Relaxed structures from a DFT study of interstitial Ta at the Lomer edge dislocation in Si (Fd-3m)

They can include metastable forms and reference structures, such as a clean host or a free molecule. Learned potentials proposed many of the starting structures, and made any amorphous part.

The defect in the dipole's cell (Si560Ta, charge +2, net moment 2.7 μB), relaxed in r2SCAN:
561
Lattice="19.118 -19.3038 -1.9265 19.1181 19.3038 1.9234 0 0 15.3992" pbc="T T T"
Si 19.2 -17.249 -0.002
Si 21.216 -15.868 -0.003
Si 17.394 -15.839 -0.002
Si 15.895 -11.68 -0.003
Si 19.626 -11.741 -0.003
Si 23.459 -11.742 -0.005
Si 12.127 -11.556 -0.002
Si 25.444 -10.387 -0.023
Si 10.196 -10.291 -0.001
Si 14.052 -10.293 -0.002
Si 17.783 -10.318 -0.003
Si 21.548 -10.345 -0.005
Si 8.27 -6.472 0
Si 12.11 -6.472 -0.001
Si 15.821 -6.309 -0.002
Si 19.524 -6.192 -0.004
Si 23.385 -6.162 -0.009
Si 31.345 -6.052 -0.042
Si 27.279 -6.049 -0.042
Si 10.191 -5.237 0
Si 6.488 -5.022 0
Si 13.895 -5.021 -0.001
Si 17.574 -4.812 -0.002
Si 21.386 -4.8 -0.004
Si 25.263 -4.719 -0.001
Si 33.362 -4.722 -0.001
Si 29.312 -4.475 -0.043
Si 8.999 -1.244 -0.001
Si 11.38 -1.245 0
Si 5.41 -0.766 0
Si 14.969 -0.764 -0.002
Si 1.542 -0.709 -0.001
Si 18.842 -0.708 -0.002
Si 22.717 -0.662 -0.005
Si 35.909 -0.663 -0.006
Si 26.656 -0.531 -0.005
Si 31.973 -0.531 -0.005
Si 18.852 -18.591 1.923
Si 17.581 -14.485 1.923
Si 21.393 -14.499 1.922
Si 19.532 -13.106 1.923
Si 23.394 -13.14 1.922
Si 15.828 -12.992 1.923
Si 10.192 -9.012 1.923
Si 14.048 -9.01 1.923
Si 17.78 -8.983 1.922
Si 21.542 -8.957 1.922
Si 25.379 -8.987 1.924
Si 29.312 -8.915 1.922
Si 8.261 -7.746 1.925
Si 12.126 -7.746 1.924
Si 15.893 -7.62 1.923
Si 19.622 -7.557 1.922
Si 23.449 -7.553 1.922
Si 27.26 -7.509 1.914
Ta 29.312 -5.988 1.923
Si 10.189 -3.993 1.925
Si 6.581 -3.722 1.925
Si 13.798 -3.721 1.924
Si 17.38 -3.457 1.922
Si 21.209 -3.432 1.922
Si 25.149 -3.326 1.922
Si 33.475 -3.329 1.922
Si 29.311 -2.982 1.926
Si 8.502 -2.477 1.924
Si 11.878 -2.477 1.925
Si 4.985 -2.097 1.925
Si 15.396 -2.095 1.924
Si 19.194 -2.049 1.923
Si 23.048 -2.011 1.922
Si 35.578 -2.012 1.921
Si 27.036 -1.876 1.922
Si 31.591 -1.876 1.921
Si 7.938 1.894 1.924
Si 12.444 1.894 1.924
Si 3.938 2.021 1.925
Si 16.445 2.02 1.924
Si 20.306 2.052 1.923
Si 24.103 2.102 1.923
Si 34.526 2.105 1.921
Si 27.626 2.48 1.921
Si 31.005 2.481 1.922
Si 10.19 3.108 1.924
Si 6.044 3.342 1.924
Si 14.34 3.341 1.925
Si 18.291 3.433 1.925
Si 22.118 3.461 1.924
Si 25.705 3.725 1.922
Si 32.927 3.725 1.921
Si 29.316 3.995 1.922
Si 8.261 7.482 1.925
Si 12.126 7.481 1.925
Si 16.046 7.559 1.922
Si 19.88 7.56 1.924
Si 23.611 7.622 1.923
Si 27.38 7.747 1.922
Si 10.194 8.941 1.917
Si 14.061 8.915 1.904
Si 17.957 8.955 1.922
Si 21.723 8.984 1.923
Si 25.457 9.011 1.923
Si 23.68 12.993 1.923
Si 16.122 13.14 1.918
Si 19.98 13.108 1.923
Si 18.121 14.501 1.922
Si 21.93 14.489 1.923
Si 19.2 -17.249 3.848
Si 21.216 -15.868 3.848
Si 17.393 -15.84 3.849
Si 15.894 -11.68 3.848
Si 19.626 -11.74 3.848
Si 12.126 -11.556 3.848
Si 10.196 -10.291 3.849
Si 14.052 -10.293 3.848
Si 17.783 -10.318 3.848
Si 21.548 -10.345 3.849
Si 8.27 -6.472 3.849
Si 12.111 -6.472 3.849
Si 15.821 -6.309 3.848
Si 19.525 -6.192 3.848
Si 10.191 -5.237 3.85
Si 6.488 -5.022 3.85
Si 13.895 -5.021 3.849
Si 17.575 -4.812 3.848
Si 21.387 -4.8 3.849
Si 25.268 -4.721 3.843
Si 33.357 -4.724 3.843
Si 8.999 -1.244 3.849
Si 11.38 -1.245 3.85
Si 5.41 -0.766 3.85
Si 14.969 -0.764 3.848
Si 1.542 -0.709 3.85
Si 18.842 -0.708 3.848
Si 22.717 -0.663 3.849
Si 35.909 -0.663 3.848
Si 26.656 -0.531 3.848
Si 31.973 -0.532 3.848
Si 7.543 0.545 3.849
Si 12.837 0.545 3.849
Si 3.604 0.669 3.85
Si 16.78 0.668 3.849
Si 20.657 0.711 3.849
Si 24.525 0.774 3.85
Si 34.106 0.775 3.848
Si 28.125 1.248 3.846
Si 30.506 1.248 3.846
Si 10.192 4.569 3.849
Si 6.169 4.74 3.849
Si 14.216 4.738 3.849
Si 18.112 4.802 3.849
Si 21.926 4.815 3.849
Si 25.609 5.024 3.847
Si 33.019 5.025 3.846
Si 29.314 5.239 3.847
Si 8.233 6.034 3.849
Si 12.152 6.033 3.849
Si 16.11 6.161 3.85
Si 19.975 6.194 3.85
Si 23.682 6.31 3.849
Si 27.395 6.474 3.847
Si 31.236 6.474 3.846
Si 17.964 10.343 3.849
Si 21.724 10.318 3.849
Si 25.454 10.294 3.848
Si 16.057 11.748 3.849
Si 19.883 11.743 3.849
Si 23.612 11.682 3.848
Si 12.248 11.792 3.839
Si 22.118 15.844 3.848
Si 18.296 15.869 3.848
Si 20.311 17.253 3.848
Si 23.458 -11.743 3.85
Si 25.444 -10.389 3.868
Si 23.387 -6.162 3.853
Si 31.334 -6.051 3.881
Si 27.29 -6.048 3.881
Si 29.312 -4.466 3.89
Si 14.127 10.315 3.851
Si 18.852 -18.592 5.774
Si 17.581 -14.485 5.773
Si 21.392 -14.499 5.773
Si 19.532 -13.107 5.773
Si 23.392 -13.142 5.776
Si 15.828 -12.992 5.773
Si 10.192 -9.011 5.773
Si 14.048 -9.009 5.773
Si 17.781 -8.983 5.773
Si 21.548 -8.955 5.773
Si 25.438 -8.943 5.782
Si 29.312 -8.932 5.781
Si 8.261 -7.746 5.775
Si 12.126 -7.746 5.774
Si 15.894 -7.62 5.773
Si 19.625 -7.559 5.773
Si 23.465 -7.568 5.775
Si 27.37 -7.506 5.781
Si 10.189 -3.993 5.774
Si 6.581 -3.722 5.775
Si 13.798 -3.721 5.774
Si 17.38 -3.457 5.772
Si 21.208 -3.431 5.774
Si 25.151 -3.336 5.777
Si 33.477 -3.339 5.777
Si 29.316 -3.073 5.829
Si 8.502 -2.477 5.774
Si 11.878 -2.477 5.775
Si 4.986 -2.098 5.775
Si 15.396 -2.095 5.774
Si 19.193 -2.049 5.774
Si 23.049 -2.014 5.775
Si 35.578 -2.015 5.773
Si 27.039 -1.884 5.771
Si 31.591 -1.884 5.771
Si 7.938 1.894 5.774
Si 12.444 1.894 5.774
Si 3.938 2.021 5.774
Si 16.445 2.02 5.774
Si 20.306 2.052 5.773
Si 24.103 2.102 5.775
Si 34.526 2.104 5.773
Si 27.626 2.479 5.771
Si 31.005 2.48 5.772
Si 10.19 3.108 5.774
Si 6.044 3.342 5.774
Si 14.339 3.341 5.775
Si 18.291 3.433 5.775
Si 22.118 3.461 5.776
Si 25.706 3.724 5.773
Si 32.926 3.725 5.771
Si 29.316 3.994 5.772
Si 8.261 7.482 5.772
Si 12.126 7.48 5.773
Si 16.047 7.558 5.777
Si 19.88 7.56 5.775
Si 23.611 7.622 5.773
Si 27.38 7.748 5.772
Si 10.194 8.941 5.781
Si 14.062 8.913 5.795
Si 17.957 8.955 5.776
Si 21.723 8.984 5.774
Si 25.457 9.011 5.773
Si 23.68 12.993 5.773
Si 16.12 13.14 5.779
Si 19.979 13.108 5.775
Si 18.119 14.501 5.775
Si 21.929 14.489 5.774
Si 19.2 -17.249 7.697
Si 21.215 -15.869 7.698
Si 17.393 -15.84 7.697
Si 15.894 -11.68 7.697
Si 19.627 -11.74 7.697
Si 23.463 -11.739 7.699
Si 12.126 -11.556 7.697
Si 25.443 -10.38 7.702
Si 10.196 -10.29 7.699
Si 14.052 -10.292 7.698
Si 17.783 -10.318 7.697
Si 21.549 -10.346 7.698
Si 8.27 -6.472 7.699
Si 12.111 -6.472 7.698
Si 15.822 -6.309 7.698
Si 19.526 -6.192 7.697
Si 23.392 -6.166 7.699
Si 27.342 -6.041 7.697
Si 31.285 -6.043 7.697
Si 10.191 -5.237 7.7
Si 6.488 -5.022 7.7
Si 13.896 -5.021 7.699
Si 17.576 -4.812 7.698
Si 21.392 -4.803 7.697
Si 25.284 -4.741 7.696
Si 33.343 -4.743 7.697
Si 29.314 -4.595 7.709
Si 8.999 -1.244 7.699
Si 11.38 -1.245 7.7
Si 5.41 -0.766 7.699
Si 14.969 -0.764 7.698
Si 1.542 -0.709 7.7
Si 18.842 -0.707 7.698
Si 22.718 -0.664 7.699
Si 35.908 -0.665 7.698
Si 26.663 -0.539 7.702
Si 31.968 -0.539 7.702
Si 7.543 0.545 7.699
Si 12.837 0.545 7.699
Si 3.604 0.669 7.699
Si 16.781 0.668 7.699
Si 20.657 0.712 7.699
Si 24.529 0.769 7.699
Si 34.103 0.77 7.697
Si 28.125 1.247 7.696
Si 30.506 1.246 7.696
Si 10.192 4.569 7.699
Si 6.17 4.74 7.697
Si 14.216 4.739 7.699
Si 18.112 4.802 7.7
Si 21.926 4.816 7.7
Si 25.609 5.024 7.697
Si 33.018 5.025 7.696
Si 29.314 5.239 7.696
Si 8.234 6.034 7.7
Si 12.151 6.033 7.7
Si 16.112 6.159 7.703
Si 19.975 6.194 7.7
Si 23.682 6.31 7.698
Si 27.395 6.474 7.697
Si 31.236 6.474 7.696
Si 17.958 10.346 7.7
Si 21.723 10.319 7.699
Si 25.454 10.294 7.698
Si 14.069 10.359 7.709
Si 16.041 11.733 7.701
Si 19.88 11.741 7.699
Si 23.612 11.682 7.698
Si 12.137 11.796 7.707
Si 22.119 15.844 7.699
Si 18.297 15.869 7.7
Si 20.311 17.253 7.698
Si 18.852 -18.592 9.622
Si 17.581 -14.485 9.622
Si 21.392 -14.499 9.622
Si 19.532 -13.107 9.622
Si 23.392 -13.142 9.622
Si 15.828 -12.992 9.622
Si 10.191 -9.011 9.623
Si 14.048 -9.009 9.622
Si 17.781 -8.983 9.622
Si 21.548 -8.955 9.622
Si 25.442 -8.941 9.622
Si 29.312 -8.93 9.621
Si 8.261 -7.746 9.624
Si 12.126 -7.746 9.624
Si 15.894 -7.621 9.623
Si 19.626 -7.56 9.622
Si 23.466 -7.571 9.622
Si 27.37 -7.494 9.621
Si 10.189 -3.992 9.624
Si 6.581 -3.722 9.625
Si 13.798 -3.721 9.623
Si 17.381 -3.457 9.622
Si 21.21 -3.433 9.621
Si 25.16 -3.342 9.621
Si 33.467 -3.344 9.621
Si 29.315 -3.112 9.623
Si 8.502 -2.477 9.624
Si 11.878 -2.476 9.625
Si 4.985 -2.098 9.624
Si 15.396 -2.095 9.623
Si 19.195 -2.05 9.623
Si 23.054 -2.019 9.622
Si 35.573 -2.02 9.621
Si 27.056 -1.897 9.622
Si 31.573 -1.897 9.622
Si 7.938 1.894 9.624
Si 12.444 1.893 9.624
Si 3.939 2.021 9.623
Si 16.445 2.02 9.623
Si 20.306 2.053 9.623
Si 24.105 2.101 9.623
Si 34.524 2.103 9.621
Si 27.626 2.478 9.621
Si 31.005 2.479 9.621
Si 10.19 3.107 9.624
Si 6.044 3.342 9.623
Si 14.339 3.341 9.624
Si 18.291 3.432 9.625
Si 22.119 3.46 9.624
Si 25.706 3.724 9.622
Si 32.926 3.724 9.621
Si 29.316 3.993 9.621
Si 8.256 7.479 9.625
Si 12.131 7.478 9.625
Si 16.042 7.562 9.626
Si 19.878 7.561 9.624
Si 23.611 7.622 9.623
Si 27.38 7.748 9.621
Si 10.193 8.919 9.628
Si 14.062 8.921 9.629
Si 17.955 8.954 9.625
Si 21.723 8.983 9.624
Si 25.457 9.011 9.623
Si 23.679 12.994 9.623
Si 16.116 13.135 9.625
Si 19.978 13.108 9.624
Si 18.115 14.498 9.624
Si 21.928 14.488 9.623
Si 19.2 -17.25 11.546
Si 21.215 -15.869 11.546
Si 17.393 -15.84 11.546
Si 15.894 -11.68 11.547
Si 19.627 -11.74 11.547
Si 23.463 -11.739 11.544
Si 12.126 -11.556 11.547
Si 25.443 -10.381 11.542
Si 10.196 -10.291 11.548
Si 14.052 -10.293 11.548
Si 17.783 -10.318 11.547
Si 21.549 -10.346 11.546
Si 8.27 -6.472 11.549
Si 12.111 -6.472 11.548
Si 15.822 -6.309 11.547
Si 19.526 -6.192 11.546
Si 23.391 -6.166 11.544
Si 27.342 -6.041 11.544
Si 31.284 -6.043 11.544
Si 10.191 -5.237 11.549
Si 6.488 -5.022 11.549
Si 13.896 -5.021 11.548
Si 17.576 -4.812 11.547
Si 21.391 -4.803 11.546
Si 25.283 -4.74 11.546
Si 33.343 -4.742 11.546
Si 29.314 -4.595 11.537
Si 8.999 -1.244 11.549
Si 11.38 -1.244 11.55
Si 5.41 -0.766 11.549
Si 14.969 -0.764 11.548
Si 1.542 -0.709 11.548
Si 18.842 -0.707 11.547
Si 22.718 -0.664 11.544
Si 35.909 -0.664 11.543
Si 26.663 -0.539 11.542
Si 31.967 -0.54 11.541
Si 7.543 0.545 11.549
Si 12.838 0.545 11.549
Si 3.605 0.669 11.549
Si 16.78 0.669 11.549
Si 20.657 0.712 11.547
Si 24.529 0.769 11.547
Si 34.103 0.77 11.545
Si 28.125 1.246 11.546
Si 30.506 1.246 11.546
Si 10.192 4.568 11.549
Si 6.168 4.739 11.548
Si 14.217 4.737 11.549
Si 18.112 4.801 11.549
Si 21.926 4.816 11.547
Si 25.609 5.024 11.547
Si 33.018 5.025 11.545
Si 29.314 5.239 11.545
Si 8.231 6.03 11.549
Si 12.154 6.029 11.549
Si 16.113 6.158 11.549
Si 19.975 6.194 11.548
Si 23.682 6.31 11.548
Si 27.395 6.474 11.547
Si 31.236 6.474 11.546
Si 17.958 10.345 11.549
Si 21.723 10.319 11.548
Si 25.454 10.294 11.547
Si 14.064 10.361 11.549
Si 16.04 11.73 11.548
Si 19.879 11.741 11.548
Si 23.611 11.681 11.548
Si 12.137 11.809 11.547
Si 22.118 15.844 11.548
Si 18.295 15.868 11.548
Si 20.31 17.252 11.548
Si 29.315 -3.076 13.42
Si 18.853 -18.591 13.472
Si 17.581 -14.485 13.471
Si 21.392 -14.499 13.471
Si 19.531 -13.107 13.471
Si 23.392 -13.141 13.468
Si 15.828 -12.992 13.472
Si 10.192 -9.011 13.473
Si 14.048 -9.009 13.472
Si 17.781 -8.983 13.471
Si 21.548 -8.954 13.47
Si 25.438 -8.943 13.461
Si 29.312 -8.931 13.462
Si 8.261 -7.746 13.474
Si 12.126 -7.746 13.474
Si 15.894 -7.621 13.472
Si 19.625 -7.559 13.471
Si 23.465 -7.568 13.469
Si 27.37 -7.507 13.46
Si 10.189 -3.993 13.474
Si 6.581 -3.722 13.474
Si 13.798 -3.721 13.473
Si 17.38 -3.457 13.471
Si 21.207 -3.431 13.469
Si 25.149 -3.335 13.465
Si 33.478 -3.337 13.465
Si 8.502 -2.477 13.474
Si 11.878 -2.476 13.474
Si 4.986 -2.098 13.474
Si 15.396 -2.095 13.473
Si 19.193 -2.049 13.472
Si 23.048 -2.013 13.468
Si 35.579 -2.015 13.468
Si 27.039 -1.885 13.473
Si 31.591 -1.885 13.473
Si 7.938 1.894 13.474
Si 12.444 1.894 13.474
Si 3.939 2.021 13.474
Si 16.445 2.02 13.474
Si 20.306 2.052 13.472
Si 24.103 2.102 13.47
Si 34.526 2.104 13.468
Si 27.626 2.479 13.47
Si 31.005 2.48 13.471
Si 10.191 3.108 13.473
Si 6.044 3.342 13.474
Si 14.339 3.341 13.474
Si 18.292 3.432 13.474
Si 22.119 3.461 13.472
Si 25.706 3.724 13.472
Si 32.926 3.724 13.47
Si 29.316 3.994 13.471
Si 8.255 7.479 13.471
Si 12.131 7.478 13.472
Si 16.042 7.562 13.471
Si 19.879 7.561 13.473
Si 23.611 7.622 13.472
Si 27.38 7.748 13.471
Si 10.193 8.919 13.468
Si 14.062 8.921 13.469
Si 17.956 8.954 13.473
Si 21.723 8.983 13.473
Si 25.457 9.011 13.473
Si 23.679 12.994 13.473
Si 16.116 13.135 13.471
Si 19.978 13.108 13.473
Si 18.115 14.498 13.472
Si 21.928 14.488 13.473
Si 7.543 0.545 15.399
Si 12.837 0.545 15.399
Si 3.604 0.669 15.399
Si 16.78 0.668 15.398
Si 20.657 0.711 15.398
Si 24.525 0.774 15.396
Si 34.107 0.775 15.394
Si 28.125 1.248 15.396
Si 30.506 1.248 15.396
Si 10.192 4.569 15.398
Si 6.169 4.74 15.399
Si 14.216 4.739 15.4
Si 18.112 4.802 15.398
Si 21.926 4.815 15.397
Si 25.609 5.024 15.396
Si 33.019 5.025 15.395
Si 29.314 5.239 15.395
Si 8.233 6.034 15.397
Si 12.151 6.033 15.397
Si 16.111 6.16 15.395
Si 19.975 6.193 15.398
Si 23.682 6.31 15.397
Si 27.395 6.474 15.396
Si 31.236 6.474 15.396
Si 17.958 10.346 15.397
Si 21.723 10.319 15.398
Si 25.454 10.294 15.397
Si 14.068 10.359 15.388
Si 16.041 11.733 15.396
Si 19.88 11.741 15.397
Si 23.612 11.681 15.398
Si 12.137 11.796 15.386
Si 22.119 15.844 15.397
Si 18.297 15.869 15.396
Si 20.312 17.253 15.397
